Computed properties of Mg2SbH (P4/nmm)

Mg2SbH was derived from Ca2SbH (P4/nmm; itself a constructed crystal) by replacing Ca by Mg.

How was it computed?
The geometry is from PBEsol (Quantum ESPRESSO, 40 Ry cutoff) under symmetry constraints. Single-point runs followed with the hybrid HSE06 (VASP). Values from the machine-learned potential PET-MAD-S 1.6 and r2SCAN (VASP) follow a separate relaxation.

Computing times, on virtual CPUs of a shared Intel Xeon server
Method | k-points | One run
PBEsol (Quantum ESPRESSO) | 8×8×5 | 91 s on 2 CPUs
r2SCAN (VASP) | 8×8×5 | not given
TASK (VASP) | 8×8×5 | not given
HSE06 (VASP) | 8×8×6 | not given
PET-MAD-S 1.6 | n/a | under 1 s on 1 CPU
One run is the wall time to compute the 8-atom cell from scratch, at fixed geometry with those k-points, plus any analysis of its bands, orbitals and charges, which differs between methods. HSE06 (VASP) takes its exact exchange from every second k-point along each axis.

A machine-learned potential finds that this structure, once disturbed, distorts and gains at least 88 meV per atom. HSE06 tends to make a metal's bands too wide and its moments too large, so a GGA is often nearer to measurement. The density of states is a broadened average over interpolated bands, and can be 20% or more from the value at the Fermi level itself.

Where are the atoms?
{"space_group": "P4/nmm (No. 129, origin choice 1)", "abc_angstrom": [4.295, 4.295, 7.624], "angles": [90, 90, 90], "sites": [["H", "2c", 0.5, 0, 0.0862], ["Mg", "2a", 0, 0, 0], ["Mg", "2c", 0.5, 0, 0.3386], ["Sb", "2c", 0, 0.5, 0.2851]]}

What does the calculation predict?
Method | Formation energy (eV/atom) | Volume per atom (Å³) | Density of states at E_F (states/eV per atom) | Highest phonon at Γ (cm⁻¹)
PBEsol | −0.227 | 17.58 | 0.11 | 1132
HSE06 | n/a | n/a | 0.04 | n/a
PET-MAD-S 1.6 | −0.227 | 17.85 | n/a | 1174
r2SCAN | −0.250 | 17.76 | 0.04 | n/a

It has no band gap in PBEsol. It has none in HSE06 either.

What is known of its stability?
At 0 K, PBEsol finds it unstable, with imaginary vibration at the zone centre (down to 58i cm⁻¹).